Relaxed surfaces of CsRbBa3RhTa3O13 (Cmcm)

Miller indices refer to the conventional cell with roughly a = 5.7 Å, b = 39.5 Å, c = 5.7 Å. A slab's termination, or an adsorbate's site, needn't be the most stable one. Unless it was free, the lattice is the bulk crystal's, which may come from another functional.

A (010) slab (6 Ba, 2 Cs, 26 O, 2 Rb, 2 Rh and 6 Ta atoms), relaxed in r2SCAN+rVV10:
44
Lattice="5.7015 0 0 0 5.7023 0 0 0 33.6232" pbc="T T F"
Cs 0 1.426 8.099
Rb 2.851 4.277 8.461
O 2.851 1.426 8.749
O 0 4.277 8.795
Ta 2.851 1.426 10.579
Ta 0 4.277 10.638
O 1.436 0.005 10.767
O 4.265 0.005 10.767
O 1.436 2.846 10.767
O 4.265 2.846 10.767
O 0 4.277 12.716
Ba 0 1.426 12.785
O 2.851 1.426 12.78
Ba 2.851 4.277 12.794
O 1.451 0.026 14.781
O 4.251 0.026 14.781
Ta 2.851 1.426 14.796
O 1.451 2.825 14.781
O 4.251 2.825 14.781
Rh 0 4.277 14.767
Ba 0 1.426 16.81
O 2.851 1.426 16.78
O 0 4.277 16.843
Ba 2.851 4.277 16.813
O 1.4 2.877 18.842
O 4.302 2.877 18.842
Ta 0 4.277 18.827
O 1.4 5.676 18.842
O 4.302 5.676 18.842
Rh 2.851 1.426 18.856
Ba 0 1.426 20.829
O 0 4.277 20.844
Ba 2.851 4.277 20.838
O 2.851 1.426 20.907
O 1.415 2.856 22.856
O 4.287 2.856 22.856
O 1.415 5.697 22.856
O 4.287 5.697 22.856
Ta 2.851 1.426 22.985
Ta 0 4.277 23.044
O 2.851 1.426 24.828
O 0 4.277 24.874
Rb 0 1.426 25.163
Cs 2.851 4.277 25.524

A (201) slab (30 Ba, 10 Cs, 130 O, 10 Rb, 10 Rh and 30 Ta atoms), relaxed in r2SCAN+rVV10:
220
Lattice="12.7504 0 0 -6.3752 19.7137 0 0 0 29.1517" pbc="T T F"
O 5.446 4.197 7.923
O 5.456 7.236 7.928
O 5.904 17.111 8.064
O -1.702 11.934 8.32
O 4.477 11.95 8.302
O -1.614 16.003 8.381
Cs 0.183 1.51 8.466
Rb -0.034 18.267 8.618
O 6.191 14.037 8.712
O 6.343 1.516 8.853
Ba 0.124 5.884 8.947
O 6.313 10.019 8.905
Ba -0.011 10.083 8.937
Rh 6.265 12.018 8.918
Ba -0.041 13.924 8.852
Ta 6.548 3.322 9.019
Ta 6.516 8.192 9.013
Ta 6.585 15.803 9.091
O 8.359 3.941 9.273
O 1.833 3.99 9.443
O 8.298 7.711 9.358
O 1.885 7.814 9.437
O 1.739 11.918 9.472
O 8.319 12.012 9.548
O 1.893 15.883 9.514
O -4.375 16.016 9.545
O 10.381 2.054 9.599
Ba 3.918 5.771 9.698
Cs 3.805 18.296 9.697
O 10.352 5.751 9.898
Ba 3.68 10.102 9.89
Ta -2.602 11.967 9.942
Ba 3.646 13.778 9.925
Rb 3.811 1.268 10.025
Ta -2.394 16.157 10.008
Rh 10.19 7.844 10.089
O -2.522 9.892 10.116
O -2.488 18.005 10.144
Ta 10.17 3.79 10.186
O -2.465 13.951 10.192
O -0.636 3.885 10.606
O -0.582 7.871 10.597
O 5.78 3.849 10.671
O 5.716 7.773 10.661
O -0.685 11.892 10.83
O 5.832 11.989 10.839
O 5.727 15.981 10.761
O -0.623 15.962 10.923
O 1.26 1.781 11.165
Ta 1.34 3.634 11.262
O 1.256 5.865 11.331
Ta 1.357 7.878 11.317
O 1.284 9.852 11.341
Ta 1.327 16.051 11.283
Cs 7.825 1.1 11.373
Ba 7.673 5.872 11.412
Ba 7.77 10.023 11.442
Rh 1.247 11.931 11.404
O 1.243 13.975 11.427
O 1.386 17.912 11.382
Ba 7.794 13.858 11.526
Rb -4.985 18.264 11.467
O 9.536 3.74 11.924
O 3.213 3.806 11.921
O 3.178 7.842 11.965
O 9.587 7.803 11.966
O -3.178 11.911 12.043
O 3.261 11.932 11.994
O 3.227 15.877 12.091
O -3.206 15.94 12.154
O 5.146 1.856 12.524
Rb 11.518 1.441 12.576
Ta 5.112 3.695 12.641
O 5.112 5.764 12.595
Rh 5.105 7.828 12.628
Ba -1.282 9.919 12.607
O 5.109 9.916 12.622
Ba -1.292 13.885 12.64
O 5.083 17.944 12.624
Ba -1.2 5.868 12.665
Ta 5.1 11.906 12.677
O 5.125 13.926 12.715
Ta 5.07 16.105 12.726
Cs -1.231 18.461 12.661
O 0.639 3.81 13.174
O 7.03 3.827 13.213
O 7.068 7.836 13.225
O 0.643 7.86 13.194
O 0.648 11.925 13.435
O 6.977 11.89 13.36
O 0.685 15.926 13.403
O 6.979 15.942 13.364
O 8.93 5.803 13.82
Cs 2.557 1.264 13.865
O 8.929 1.779 13.888
Ba 2.536 5.827 13.863
Ta 8.933 7.841 13.93
O 8.943 9.812 13.919
Ba 2.55 9.858 13.919
Ba 2.539 13.883 13.925
Ta 8.903 3.617 14.001
Rh -3.817 11.897 13.994
O -3.845 13.953 14.032
Ta -3.814 16.059 13.979
Rb 2.559 18.293 13.951
O -3.82 17.909 14.055
O 4.476 3.755 14.526
O 10.821 3.811 14.454
O -1.952 7.813 14.511
O 4.481 7.832 14.591
O -1.874 11.9 14.641
O 4.444 11.882 14.561
O 4.448 15.959 14.626
O -1.896 15.903 14.698
O -0.006 1.805 15.097
O 0.019 5.761 15.119
Rb 6.366 1.421 15.201
Ta -0.012 3.655 15.173
Ba 6.386 5.83 15.227
Rh -0.009 7.817 15.158
O -0.018 9.902 15.233
Ba 6.374 9.856 15.232
Ta -0.009 11.873 15.222
Ta 0.022 16.097 15.15
O -0.005 13.911 15.332
Ba 6.389 13.886 15.288
O -0.004 17.935 15.264
Cs 6.368 18.45 15.286
O 8.24 3.788 15.749
O 8.277 7.789 15.716
O 1.946 3.772 15.788
O 1.948 7.823 15.792
O 1.856 11.878 15.927
O 1.895 15.887 15.939
O 8.282 11.854 15.958
O -4.465 15.903 15.977
Ta 3.855 3.608 16.426
O 3.799 5.787 16.437
Cs 10.155 1.253 16.491
O 3.842 1.769 16.528
Ba 10.217 5.829 16.512
Ta 3.825 7.808 16.475
Ba -2.544 9.794 16.545
O 3.816 9.798 16.529
Rh 3.82 11.885 16.524
Ba -2.626 13.846 16.487
Ta 3.812 16.019 16.51
O 3.812 13.95 16.557
O 3.779 17.858 16.627
Rb -2.593 18.273 16.576
O -0.619 3.774 16.997
O 5.697 3.837 17.061
O -0.648 7.803 17.109
O 5.664 7.782 17.157
O -0.662 11.911 17.185
O 5.746 11.872 17.187
O 5.712 15.908 17.231
O -0.612 15.974 17.227
Ba 1.131 5.856 17.626
Rb 1.159 1.45 17.684
O 7.681 5.739 17.725
Rh 7.677 7.782 17.748
Ba 1.154 9.691 17.709
Ba 1.252 13.842 17.739
O 7.538 1.802 17.769
O 7.641 9.862 17.811
Ta 7.568 11.836 17.835
O 7.668 13.848 17.821
Cs 1.099 18.614 17.779
Ta 7.597 3.662 17.869
Ta -5.166 16.079 17.889
O -5.085 17.932 17.987
O 9.548 3.752 18.229
O 3.093 7.725 18.313
O 9.609 7.822 18.321
O 3.197 3.732 18.39
O 3.209 11.941 18.49
O -3.189 15.828 18.546
O 3.145 15.864 18.48
O -3.243 11.843 18.554
O 11.413 1.709 19.008
O -1.361 5.763 18.96
O -1.304 9.822 19.036
Ta -1.245 15.924 18.966
Ta 11.319 3.557 19.144
Rh -1.266 11.87 19.063
Rb 5.114 18.446 19.127
Ba 5.279 5.936 19.226
Ta -1.223 7.747 19.21
Ba 5.244 9.611 19.261
O -1.427 13.962 19.254
Cs 5.119 1.418 19.455
Ba 5.007 13.943 19.453
O 0.549 3.698 19.607
O 7.031 3.831 19.638
O 0.606 7.702 19.604
O -1.456 17.66 19.553
O 7.186 7.795 19.68
O 7.04 11.9 19.714
O 7.092 15.724 19.709
O 0.627 12.003 19.794
O 0.566 15.773 19.879
Ta 2.34 3.911 20.06
Ta 2.408 11.521 20.139
Ta 2.377 16.392 20.132
Rh 2.659 7.696 20.234
Ba 8.936 9.631 20.214
O 2.611 9.695 20.247
Ba -3.95 13.83 20.205
Ba 8.965 5.789 20.3
O 2.582 18.198 20.298
O 2.734 5.677 20.44
Rb 8.959 1.447 20.534
Cs -4.009 18.204 20.686
O 10.539 3.711 20.771
O -2.124 7.779 20.832
O 4.448 7.764 20.85
O 3.02 2.603 21.088
O 3.469 12.477 21.224
O 3.478 15.516 21.229

A (111) slab (18 Ba, 6 Cs, 78 O, 6 Rb, 6 Rh and 18 Ta atoms), relaxed in r2SCAN+rVV10:
132
Lattice="8.0637 0 0 2.0156 19.8165 0 0 0 28.4128" pbc="T T F"
Ba 3.135 10.514 8.307
O 4.844 12.458 8.346
O 9.201 12.424 8.412
Ba 6.914 14.128 8.565
Ba 3.032 14.332 8.626
O 5.067 16.228 8.746
O 9.004 16.216 8.741
Cs 3 18.81 8.7
Rb 7.028 18.514 8.818
O 0.972 2.341 9.152
O 5.077 2.306 9.193
O 3.038 4.193 9.626
O 7.043 4.228 9.632
Ta 5.048 4.03 9.744
O 5.031 6.15 9.671
Ta 1.007 4.063 9.763
O 3.101 8.159 9.843
O 1.016 6.059 9.876
Rh 1.011 8.048 10.041
Ta 5.084 8.04 10.134
O 7.018 8.06 10.068
O 5.025 10.012 10.05
O 1.067 10.136 10.138
Rh 5.029 12.128 10.328
Ta 9.014 12.092 10.274
O 7.083 12.172 10.339
O 2.986 12.118 10.407
O 9.061 14.123 10.594
O 5.027 14.158 10.596
Ta 5.026 16.275 10.628
Ta 9.044 16.308 10.606
O 3 16.101 10.732
O 7.045 16.122 10.779
O 4.999 18.127 10.805
O 9.08 18.166 10.774
Cs 3.019 1.379 11.165
Rb 7.056 1.545 11.211
O 1.001 3.825 11.627
O 5.052 3.912 11.604
Ba 2.999 5.902 11.837
Ba 7.087 5.892 11.857
O 1.063 7.928 11.999
O 4.983 7.866 11.976
Ba 7.092 9.95 12.138
Ba 2.989 9.948 12.187
O 5.079 11.878 12.449
O 9.037 11.91 12.357
Ba 3.002 13.911 12.534
Ba 7.059 13.934 12.545
O 5.012 15.964 12.792
O 9.078 15.984 12.774
Rb 2.995 18.319 12.929
Cs 7.072 18.496 12.953
O 1.021 1.628 13.424
O 5.041 1.718 13.375
O 3.013 3.686 13.605
O 7.08 3.672 13.619
Ta 1.017 3.435 13.712
Ta 5.041 3.526 13.728
O 5.047 5.612 13.835
O 1.008 5.702 13.797
O 2.986 7.683 14.039
Rh 5.041 7.663 14.047
O 7.093 7.695 13.977
Ta 1.002 7.701 14.058
O 1.008 9.68 14.185
O 5.04 9.726 14.228
O 3.062 11.723 14.374
Ta 5.046 11.706 14.354
O 7.019 11.711 14.436
Rh 9.071 11.744 14.366
O 5.04 13.705 14.615
O 9.065 13.794 14.577
Ta 9.071 15.881 14.685
Ta 5.031 15.972 14.701
O 3.035 15.72 14.808
O 7.032 15.734 14.794
O 9.071 17.688 15.038
O 5.027 17.778 14.989
Cs 7.039 0.91 15.46
Rb 3.053 1.087 15.484
O 1.036 3.443 15.621
O 5.034 3.423 15.638
Ba 3.046 5.495 15.879
Ba 7.053 5.472 15.868
O 0.969 7.528 15.963
O 5.075 7.496 16.056
Ba 3.059 9.459 16.226
Ba 7.02 9.456 16.275
O 4.985 11.479 16.414
O 9.129 11.54 16.437
Ba 3.049 13.504 16.576
Ba 7.025 13.515 16.556
O 9.059 15.494 16.809
O 5.047 15.581 16.786
Rb 7.055 17.861 17.201
Cs 3.029 18.028 17.248
O 5.032 1.24 17.639
O 1.05 1.279 17.608
O 7.067 3.284 17.634
O 3.048 3.305 17.681
Ta 1.022 3.131 17.785
Ta 5.068 3.099 17.807
O 1.022 5.249 17.817
O 5.051 5.284 17.819
O 3.062 7.288 18.006
O 7.029 7.235 18.074
Rh 1.019 7.279 18.085
Ta 5.098 7.315 18.139
O 4.981 9.271 18.275
O 7.093 11.347 18.345
Ta 9.027 11.366 18.278
O 1.023 9.394 18.363
Rh 5.037 11.359 18.371
O 5.032 13.347 18.537
O 2.947 11.248 18.569
Ta 5.041 15.343 18.65
O 9.081 13.256 18.742
Ta 9.064 15.376 18.668
O 3.01 15.214 18.787
O 7.069 15.178 18.781
O 9.035 17.1 19.22
O 5.076 17.065 19.261
Rb 7.084 0.892 19.595
Cs 3.048 0.596 19.712
O 0.981 3.178 19.667
O 5.108 3.19 19.672
Ba 3.017 5.075 19.787
Ba 7.198 5.278 19.848
O 4.911 6.983 20.001
O 1.204 6.948 20.067
Ba 2.913 8.892 20.105

A (131) slab (18 Ba, 6 Cs, 78 O, 6 Rb, 6 Rh and 18 Ta atoms), relaxed in r2SCAN+rVV10:
132
Lattice="8.0637 0 0 -2.0169 20.6205 0 0 0 27.9247" pbc="T T F"
O 5.038 11.908 8.189
Cs -1.037 20.585 8.274
O 1.002 5.287 8.409
O 5.036 5.36 8.44
Rb 3.046 20.556 8.497
O 0.987 15.839 8.782
Ba 2.962 6.999 8.948
Ba 7.11 7.003 8.946
Ta 5.044 13.566 8.942
O -1.048 13.72 8.962
O 3.072 13.736 8.961
O 5.056 15.673 9.043
Rh 1.013 13.934 9.055
O 5.082 2.588 9.491
O 5.037 8.883 9.525
O 1.007 9.001 9.479
O 0.954 2.603 9.583
O 1.032 19.104 9.64
O 5.017 19.096 9.642
Ba -1.039 10.876 9.948
Ba 3.058 10.875 9.948
Ta 0.999 4.382 10.011
Ta 5.04 4.351 9.977
Ta 1.018 17.297 10.027
O 3.02 17.226 10.125
O -1.002 17.275 10.14
Ta 5.05 17.275 10.055
O 3.026 4.53 10.282
O 7.043 4.571 10.299
O 1.012 12.76 10.57
O 5.041 13.051 10.745
O 1.013 6.454 10.879
O 5.028 6.474 10.936
Cs 3.018 1.524 11.251
Rb 7.043 1.761 11.337
Rh 1.007 8.417 11.383
O 3.054 8.415 11.408
Ta 5.037 8.393 11.372
O 7.02 8.406 11.405
Ba -1.03 14.781 11.454
Ba 3.056 14.78 11.46
O 5.042 10.35 11.935
O 1.007 16.763 11.88
O 5.047 16.778 11.902
O 1.006 10.394 11.957
O 5.038 3.851 12.137
O 1 3.89 12.211
Cs 3.059 19.11 12.524
O -0.964 12.267 12.603
O 2.984 12.262 12.604
Rb -1.025 18.938 12.575
Ba 3.019 5.864 12.695
Ba 7.052 5.874 12.7
Ta 1.009 12.215 12.66
Rh 5.042 12.284 12.658
O 1.011 14.197 13.14
O 5.046 14.282 13.299
O 1.007 7.784 13.445
O 5.037 7.855 13.369
O 0.998 1.33 13.507
O 5.036 1.377 13.514
O -0.989 16.166 13.832
O 3.015 16.159 13.837
Ta 1.002 3.12 13.935
Ta 5.034 3.191 13.909
Ba 3.073 9.718 13.963
Ba 7.007 9.72 13.961
Ta 5.045 16.247 14.016
Ta 1.014 16.318 13.989
O 3.004 3.272 14.092
O 7.064 3.279 14.087
O 1.018 18.108 14.417
O 5.043 18.061 14.41
O 1.009 11.654 14.48
O 5.033 5.156 14.625
O 5.042 11.583 14.555
O 1.005 5.241 14.785
Ba -1.004 13.574 15.229
Ba 3.027 13.564 15.224
Rb 3.04 0.5 15.35
Ta 1.006 7.224 15.265
O 2.98 7.171 15.322
Rh 5.037 7.154 15.267
O 7.096 7.176 15.321
Cs 7.021 0.328 15.401
O 1.016 15.548 15.713
O 5.041 15.587 15.787
O 1.009 2.675 16.044
O 5.032 2.66 16.023
O 1.01 9.044 15.967
O 5.038 9.088 15.99
Ba 3.046 4.657 16.471
Ba 7.024 4.658 16.465
O -1.039 11.023 16.517
Rh 1.009 11.021 16.542
O 3.059 11.032 16.52
Ta 5.043 11.045 16.553
Rb 3.036 17.677 16.588
Cs -1.003 17.914 16.673
O 1.002 12.984 17.046
O 5.051 12.964 16.989
O 5.038 6.387 17.179
O 1.003 6.678 17.355
O -1.01 14.908 17.642
O 3.036 14.867 17.626
O 3.017 2.164 17.784
O 7.059 2.212 17.799
Ta 0.998 2.142 17.897
Ta 5.029 2.163 17.87
Ta 1.016 15.056 17.914
Ta 5.039 15.087 17.948
Ba 3.055 8.562 17.977
Ba 7.022 8.563 17.977
O 0.984 0.334 18.284
O 5.062 0.342 18.282
O 1.061 16.835 18.341
O 1.009 10.438 18.445
O 5.042 10.555 18.4
O 4.998 16.851 18.433
O 5.023 3.765 18.881
Rh 1.002 5.505 18.87
O 3.064 5.718 18.962
O 7.007 5.702 18.963
Ta 5.035 5.872 18.982
Ba -0.946 12.439 18.977
Ba 2.969 12.435 18.978
O 1.028 3.599 19.143
Rb 5.017 19.502 19.428
O 5.043 14.078 19.485
O 1.013 14.151 19.516
O 5.041 7.53 19.736
Cs 1.036 19.473 19.651

A (111) slab (18 Ba, 6 Cs, 78 O, 6 Rb, 6 Rh and 18 Ta atoms), relaxed in r2SCAN+rVV10 with the first 48 atoms held:
132
Lattice="8.0637 0 0 2.0156 19.8165 0 0 0 28.1055" pbc="T T F"
Rb 7.055 18.702 11.874
Cs 3.023 18.895 11.894
O 1.007 2.147 12.207
O 5.039 2.084 12.201
Ta 5.039 3.911 12.388
Ta 1.007 3.981 12.395
O 3.036 4.104 12.404
O 7.043 4.103 12.411
O 1.007 6.042 12.606
O 5.039 6.102 12.612
Rh 1.007 8.081 12.814
O 3.06 8.094 12.816
Ta 5.039 8.107 12.817
O 7.019 8.094 12.815
O 5.039 10.081 13.019
O 9.071 10.145 13.025
O 2.987 12.133 13.228
Rh 5.039 12.146 13.23
O 7.092 12.133 13.229
Ta 9.071 12.12 13.227
O 9.071 14.125 13.432
O 5.039 14.184 13.438
O 3.011 16.123 13.64
O 7.067 16.124 13.633
Ta 5.039 16.246 13.649
Ta 9.071 16.316 13.656
O 5.039 18.079 13.837
O 9.071 18.143 13.843
Cs 3.024 1.331 14.15
Rb 7.056 1.524 14.17
O 1.004 3.897 14.425
O 5.043 3.899 14.401
Ba 3.024 5.906 14.618
Ba 7.056 5.909 14.619
O 5.039 7.892 14.785
O 1.008 7.885 14.857
Ba 3.024 9.908 15.027
Ba 7.056 9.908 15.028
O 9.071 11.932 15.198
O 5.04 11.924 15.27
Ba 3.024 13.907 15.436
Ba 7.056 13.911 15.437
O 9.075 15.92 15.63
O 5.036 15.917 15.654
Rb 3.024 18.292 15.885
Cs 7.056 18.485 15.905
O 1.008 1.674 16.212
O 5.04 1.737 16.218
Cs 7.035 0.97 7.484
O 1.058 2.936 7.723
O 4.984 2.973 7.707
O 7.067 4.706 8.44
O 1.003 6.633 8.424
Ta 1.015 4.547 8.503
Ta 5.062 4.577 8.526
O 3.01 4.722 8.496
O 5.044 6.564 8.665
O 2.966 8.55 8.833
O 7.111 8.551 8.835
Ta 1.007 8.536 8.906
Rh 5.039 8.544 8.863
O 9.069 18.052 8.881
O 9.071 10.483 9.039
O 5.039 10.62 9.028
O 3.081 12.545 9.232
O 7.001 12.542 9.232
Ta 5.041 12.514 9.307
Rh 9.073 12.517 9.254
O 5.045 14.529 9.272
O 9.076 14.538 9.399
Rb 3.056 1.743 9.458
O 5.065 18.344 9.525
Ta 9.077 16.451 9.693
O 3.052 16.408 9.775
O 7.039 16.403 9.789
Ta 5.045 16.557 9.768
O 5.03 4.308 10.408
O 1.016 4.365 10.389
Ba 7.046 6.347 10.586
Ba 3.039 6.354 10.584
O 1.006 8.274 10.77
O 5.041 8.35 10.819
Ba 3.025 10.325 10.921
Ba 7.054 10.325 10.922
O 9.073 12.337 11.217
O 5.04 12.402 11.188
Ba 3.015 14.282 11.382
Ba 7.068 14.278 11.381
O 9.072 16.441 11.648
O 5.043 16.328 11.654
Ta 1.008 3.512 16.425
Ta 5.04 3.576 16.423
O 3.015 3.738 16.407
O 7.064 3.738 16.414
O 1.007 5.722 16.64
O 5.041 5.672 16.646
Ta 1.008 7.682 16.862
O 2.991 7.698 16.88
Rh 5.04 7.689 16.88
O 7.089 7.7 16.879
O 1.009 9.67 17.081
O 5.039 9.744 17.091
O 3.057 11.711 17.284
Ta 5.04 11.708 17.273
O 7.023 11.707 17.284
Rh 9.072 11.714 17.288
O 5.043 13.702 17.439
O 9.068 13.759 17.458
O 3.031 15.691 17.645
O 7.05 15.717 17.643
Ta 9.075 15.839 17.706
Ta 5.036 15.877 17.723
O 5.013 17.72 18.039
O 9.1 17.69 18.011
Rb 3.036 1.362 18.14
Cs 7.048 1.25 18.306
O 5.028 3.546 18.372
O 1.02 3.56 18.354
Ba 3.095 5.495 18.529
Ba 6.983 5.499 18.527
O 1.006 7.49 18.82
O 5.042 7.495 18.921
Ba 3.024 9.479 18.953
Ba 7.056 9.48 18.953
O 5.039 11.541 19.229
O 9.073 11.497 19.327
Ba 2.947 13.45 19.342
Ba 7.132 13.451 19.343
O 5.049 15.384 19.586
O 9.062 15.416 19.608
Rb 7.066 17.372 19.959
Cs 3.012 17.477 20.142

A (111) slab (18 Ba, 6 Cs, 78 O, 6 Rb, 6 Rh and 18 Ta atoms), relaxed in r2SCAN+rVV10:
132
Lattice="8.0637 0 0 2.0156 19.8165 0 0 0 28.4194" pbc="T T F"
O 6.905 13.12 7.199
O 4.204 11.764 7.754
O 8.84 11.078 8.346
Ta 5.384 12.946 8.379
Rh 8.282 12.762 8.452
O 4.737 14.703 8.481
O 8.824 14.64 8.779
O 8.844 18.426 8.848
Cs 7.05 1.932 8.855
O 6.886 16.482 8.918
O 2.891 16.557 8.932
O 4.948 18.527 8.938
Rb 3.011 2.032 9.117
Ta 9.009 16.625 9.081
Ta 4.985 16.724 9.081
O 1.033 4.455 9.486
O 5.047 4.495 9.5
Ba 2.964 6.408 9.778
Ba 7.135 6.403 9.785
O 1.048 8.285 9.934
Ba 2.914 10.396 9.891
O 5.043 8.312 10.002
Ba 7.168 10.225 10.238
O 5.222 12.459 10.249
O 9.118 12.495 10.474
Ba 2.984 14.355 10.698
Ba 7.07 14.444 10.909
O 4.967 16.403 10.913
O 8.99 16.471 10.955
Rb 7.026 18.78 11.047
Cs 2.92 18.938 11.032
O 5.091 2.126 11.058
O 0.974 2.151 11.093
Ta 1.011 3.999 11.31
Ta 5.057 3.972 11.29
O 3.045 4.118 11.475
O 7.058 4.178 11.471
O 1.031 6.068 11.733
O 5.028 6.139 11.752
Rh 1.022 8.107 11.949
Ta 5.022 8.161 11.919
O 3.062 8.122 11.957
O 7.021 8.094 11.951
O 9.098 10.184 12.132
O 5.06 10.122 12.159
O 7.118 12.142 12.429
Ta 9.101 12.135 12.422
O 3.018 12.165 12.367
Rh 5.073 12.175 12.41
O 5.025 14.238 12.696
O 9.07 14.189 12.703
O 2.981 16.165 12.909
O 7.04 16.195 12.956
Cs 3.065 1.364 13.134
Rb 7.05 1.517 13.147
Ta 4.999 16.301 13.074
Ta 9.06 16.381 13.082
O 4.996 18.14 13.112
O 9.063 18.213 13.178
O 1.01 3.829 13.477
O 5.085 3.84 13.465
Ba 3.021 5.914 13.694
Ba 7.062 5.926 13.707
O 5.049 7.912 13.989
O 0.978 7.905 14.052
Ba 3.031 9.911 14.186
Ba 7.048 9.905 14.233
O 5.03 11.904 14.43
O 9.101 11.911 14.367
Ba 3.017 13.89 14.712
Ba 7.058 13.902 14.725
O 9.069 15.987 14.942
O 4.994 15.976 14.954
O 1.016 1.603 15.242
O 5.083 1.676 15.307
Ta 1.019 3.435 15.337
Ta 5.08 3.515 15.345
Rb 3.029 18.299 15.272
Cs 7.014 18.453 15.285
O 3.04 3.622 15.463
O 7.098 3.652 15.51
O 1.009 5.627 15.717
O 5.055 5.578 15.723
Rh 5.007 7.642 16.01
Ta 0.978 7.682 15.997
O 2.962 7.675 15.99
O 7.061 7.652 16.053
O 0.981 9.632 16.287
O 5.019 9.694 16.261
O 3.058 11.723 16.468
Ta 5.057 11.655 16.5
O 7.017 11.694 16.463
Rh 9.057 11.71 16.471
O 5.051 13.677 16.667
O 9.048 13.749 16.686
O 3.021 15.639 16.948
O 7.034 15.698 16.945
Ta 5.023 15.845 17.13
Ta 9.068 15.818 17.109
O 9.105 17.665 17.326
Cs 7.16 0.878 17.388
Rb 3.054 1.036 17.373
O 4.989 17.691 17.362
O 1.089 3.346 17.465
O 5.112 3.414 17.506
Ba 3.01 5.372 17.511
Ba 7.096 5.461 17.721
O 0.962 7.322 17.946
O 4.858 7.357 18.17
Ba 2.912 9.592 18.182
O 5.036 11.505 18.418
Ba 7.166 9.421 18.529
O 9.032 11.532 18.485
Ba 2.944 13.414 18.634
Ba 7.116 13.409 18.642
O 5.032 15.322 18.92
O 9.047 15.362 18.933
Ta 5.095 3.093 19.338
Ta 1.071 3.191 19.339
Rb 7.068 17.784 19.303
O 5.132 1.289 19.481
O 3.193 3.334 19.501
O 7.189 3.259 19.487
O 1.236 1.391 19.571
O 1.255 5.177 19.64
Cs 3.029 17.884 19.564
O 5.343 5.114 19.939
Ta 4.695 6.871 20.041
Rh 1.797 7.054 19.967
O 1.239 8.738 20.074
O 5.875 8.053 20.666
O 3.175 6.697 21.22
